Relaxed structures from a DFT study of these cases:
- tetraisopropoxohafnium adsorbed on amorphous WO3 with 4.1 OH per nm² (a model of tungsten's native oxide)
- the reaction O-H* + Hf(OiPr)4 → O-Hf(OiPr)3* + iPrOH (Hf(OiPr)4 = tetraisopropoxohafnium) on amorphous WO3 with 4.1 OH per nm² (a model of tungsten's native oxide)
- the reaction Hf(OiPr)4 → Hf(OiPr)3* + OiPr* (Hf(OiPr)4 = tetraisopropoxohafnium) on amorphous WO3 with 4.1 OH per nm² (a model of tungsten's native oxide)

They can include metastable forms and reference structures, such as a clean host or a free molecule. Learned potentials proposed many of the starting structures, and made any amorphous part.

A slab (C9H26HfO78W24), relaxed in r2SCAN+rVV10 with the first 41 atoms held:
138
Lattice="13 0 0 -6.5 11.2583 0 0 0 35" pbc="T T F"
O 9.265 6.312 6
O 4.03 7.802 6.834
O 5.082 1.396 6.901
O 6.802 7.093 6.996
W 8.525 6.497 7.505
O 9.619 2.319 7.848
W 5.19 7.299 7.954
O -4.59 11.031 8.09
O 8.461 4.839 8.161
O -3.351 7.589 8.39
W 5.209 1.922 8.495
O -0.436 8.037 8.542
O 4.078 3.421 8.591
O 6.772 2.964 8.651
O 0 2.267 8.779
O 4.562 5.848 8.786
O 1.914 5.646 9.039
W 8.707 3.062 9.056
O 5.324 8.605 9.173
O 6.236 0.538 9.312
O -2.498 9.728 9.434
O 3.776 1.086 9.534
O 7.17 6.813 9.628
W -1.751 8.041 9.59
W 3.144 4.679 9.686
W -3.952 10.958 9.659
O -5.116 9.355 10.006
O -2.032 6.262 10.066
O 8.383 1.628 10.191
O 9.856 3.882 10.182
O 2.038 3.284 10.321
W 0.402 2.379 10.408
O 1.269 0.734 10.642
O -0.513 4.042 10.75
W 6.707 8.163 10.662
W 7.045 0.512 11.014
O 11.819 1.503 11.228
O 2.555 7.682 11.188
O 1.342 10.29 11.179
O 3.686 5.254 11.292
O -0.996 8.367 11.286
O 5.694 9.853 11.307
W -1.937 4.933 11.441
O 5.277 7.309 11.638
O 5.362 0.178 11.72
O -3.504 10.4 11.774
O 9.233 5.731 12.019
O 7.76 7.901 12.194
W 5.136 11.239 12.228
O -1.016 6.102 12.442
W 3.572 7.026 12.371
O 7.249 1.637 12.524
O 3.229 1.706 12.589
O 10.614 3.721 12.747
O 3.488 10.953 12.706
O 0.644 2.808 12.838
W 3.883 0.175 12.927
W -0.756 8.147 13.179
W 8.723 6.794 13.356
O -2.71 7.676 13.433
O 0.989 8.659 13.388
O 2.337 6.015 13.451
O 3.588 8.45 13.573
O -1.386 9.696 13.648
O 6.142 11.171 13.695
O 7.248 5.901 14.033
O 4.63 5.839 14.05
O 5.276 0.936 14.206
O 6.084 3.498 14.325
W 6.783 1.902 14.358
O 8.643 2.841 14.368
W 2.352 9.721 14.414
O 1.449 11.231 14.403
W 0.74 3.252 14.515
O -3.724 10.928 14.509
O 10.984 1.719 14.604
O 9.69 5.442 14.628
O 2.622 3.498 14.673
W 10.163 3.697 14.67
O -0.892 4.07 14.742
O -0.584 7.154 14.838
O 8.218 8.212 14.851
H -1.379 6.629 15.02
W 3.139 5.301 15.068
O 3.997 10.452 15.328
H 0.514 5.788 15.379
O 0.453 1.78 15.481
O 1.135 5.038 15.526
W 6.157 5.429 15.532
W 11.782 0.451 15.58
W -4.635 9.814 15.609
O 1.833 9.012 15.892
O 6.732 10.489 16.131
O 7.013 1.709 16.184
O 4.478 4.643 16.172
O 2.929 6.728 16.203
H 2.338 7.522 16.192
O 6.045 6.953 16.298
O 10.243 3.454 16.488
O 7.301 4.588 16.558
H 7.623 1.272 16.82
O -3.714 9.604 17.023
O 11.353 1.057 17.198
H 9.259 6.28 17.422
H 8.009 4.173 17.762
H 3.425 9.869 17.921
H 1.037 10.511 17.912
O 8.657 0.942 18.128
Hf 9.977 2.369 18.14
H -2.287 5.572 18.147
H 0.427 2.328 18.404
H 0.034 4.059 18.4
C -3.235 6.068 18.367
O 8.582 3.939 18.597
H 7.044 6.194 18.693
C 1.707 10.946 18.663
H -3.021 7.021 18.854
C 2.894 10.024 18.859
C 0.359 3.222 19.026
H 2.56 9.051 19.223
C 8.882 5.217 19.258
H 1.355 3.452 19.407
O 11.096 2.685 19.645
C 7.573 5.895 19.601
H 3.586 10.447 19.593
H 6.612 0.64 19.757
C 0.936 11.209 19.941
C -0.621 3.012 20.169
H 9.416 4.927 20.166
H 6.934 5.233 20.185
H 7.771 6.795 20.186
H 0.527 10.278 20.337
H -1.047 5.102 20.464
H 8.096 0.385 20.697
H -0.298 2.156 20.774
C -0.745 4.236 21.057
H 0.212 4.461 21.529
H -1.487 4.07 21.839

A slab (C12H34HfO79W24), relaxed in r2SCAN+rVV10 with the first 41 atoms held:
150
Lattice="13 0 0 -6.5 11.2583 0 0 0 35" pbc="T T F"
O 9.265 6.312 6
O 4.03 7.802 6.834
O 5.082 1.396 6.901
O 6.802 7.093 6.996
W 8.525 6.497 7.505
O 9.619 2.319 7.848
W 5.19 7.299 7.954
O -4.59 11.031 8.09
O 8.461 4.839 8.161
O -3.351 7.589 8.39
W 5.209 1.922 8.495
O -0.436 8.037 8.541
O 4.078 3.421 8.591
O 6.772 2.964 8.651
O 0 2.267 8.779
O 4.562 5.848 8.786
O 1.914 5.646 9.039
W 8.707 3.062 9.056
O 5.324 8.605 9.173
O 6.236 0.538 9.312
O -2.498 9.728 9.434
O 3.776 1.086 9.534
O 7.17 6.813 9.628
W -1.751 8.041 9.59
W 3.144 4.679 9.686
W -3.952 10.958 9.659
O -5.116 9.355 10.006
O -2.032 6.262 10.066
O 8.383 1.628 10.191
O 9.856 3.882 10.182
O 2.038 3.284 10.321
W 0.402 2.379 10.408
O 1.269 0.734 10.642
O -0.513 4.042 10.75
W 6.707 8.163 10.662
W 7.045 0.512 11.014
O 11.819 1.503 11.228
O 2.555 7.682 11.188
O 1.342 10.29 11.179
O 3.686 5.254 11.291
O -0.996 8.367 11.286
O 5.7 9.818 11.37
W -1.939 4.935 11.493
O 5.261 7.279 11.641
O 5.395 0.225 11.793
O -3.465 10.362 11.758
O 9.308 5.788 12.003
O 7.757 7.836 12.139
W 5.11 11.244 12.222
O -0.94 6.124 12.437
W 3.587 7.028 12.35
O 7.319 1.653 12.564
O 3.456 10.962 12.721
O 10.678 3.791 12.827
O 0.611 2.856 12.948
O 3.171 1.502 12.959
W -0.618 8.121 13.133
W -2.627 11.21 13.065
O 1.107 8.626 13.343
W 8.842 6.878 13.379
O -2.626 7.759 13.353
O 2.378 5.998 13.509
O 3.634 8.418 13.594
O -1.189 9.696 13.644
O 12.564 0.076 13.689
O 7.245 5.796 13.882
O 4.658 5.806 14.045
O 5.397 0.906 14.302
W 6.908 1.809 14.366
O 8.661 2.922 14.37
W 2.456 9.743 14.443
O 6.15 3.449 14.523
O 1.487 11.249 14.464
W 0.702 3.24 14.627
O 9.683 5.568 14.632
O 8.186 8.216 14.628
O -3.569 10.473 14.555
O 2.58 3.494 14.807
O -0.55 7.145 14.817
W 10.14 3.763 14.885
O -0.917 4.066 14.915
H -1.336 6.585 14.926
O 10.886 1.816 14.971
W 3.075 5.303 15.127
W 6.123 5.334 15.208
O 4.002 10.43 15.327
H 0.502 5.826 15.445
O 0.44 1.744 15.573
O 1.11 5.064 15.61
W 11.804 0.466 15.722
O 1.851 8.968 15.859
W -4.621 9.566 15.915
O 6.751 10.309 15.997
O 4.473 4.668 16.141
H 4.1 0.731 16.195
O 6.239 6.786 16.244
H 2.344 7.554 16.204
O 7.276 1.754 16.273
O 2.926 6.74 16.252
H -1.235 9.819 16.372
H 8.035 1.256 16.594
O 9.981 3.782 16.626
O 7.333 4.62 16.569
H 7.481 3.657 16.659
C 4.037 0.171 17.133
O -4.598 8.223 17.115
O -3.671 10.668 17.074
H -2.034 7.25 17.214
C -1.293 10.472 17.247
H -1.216 5.67 17.312
H -0.359 11.031 17.307
O 11.535 0.715 17.382
H 9.528 4.79 17.667
C -1.569 6.53 17.887
Hf 7.394 6.523 18.022
H -1.396 9.858 18.145
H 3.041 1.762 18.189
C 3.93 1.139 18.294
H 4.809 1.788 18.304
O 9.253 5.54 18.3
H -0.702 7.007 18.349
H 3.852 7.035 18.737
H 6.681 10.04 18.701
O 6.005 5.509 18.848
H 4.199 4.591 18.929
C -2.546 6.082 18.952
H 3.875 0.601 19.243
H -1.691 4.141 19.306
H -4.077 9.176 19.337
C 4.802 5.276 19.542
H -2.916 6.938 19.518
O 7.535 7.68 19.564
C 4.051 6.586 19.712
C 6.996 10.008 19.745
C -1.994 5.022 19.877
C -4.95 8.937 19.964
H -5.617 10.995 20.009
H 3.096 6.423 20.217
H 4.649 7.281 20.305
H -1.119 5.408 20.402
H 6.117 9.802 20.361
H 10.261 4.724 20.615
H 5.672 3.684 20.712
C 5.117 4.61 20.871
H 4.199 4.376 21.413
C -4.518 8.85 21.418
H 5.726 5.278 21.485
H -3.774 8.063 21.557
H -4.086 9.796 21.75
H 7.622 8.618 22.05
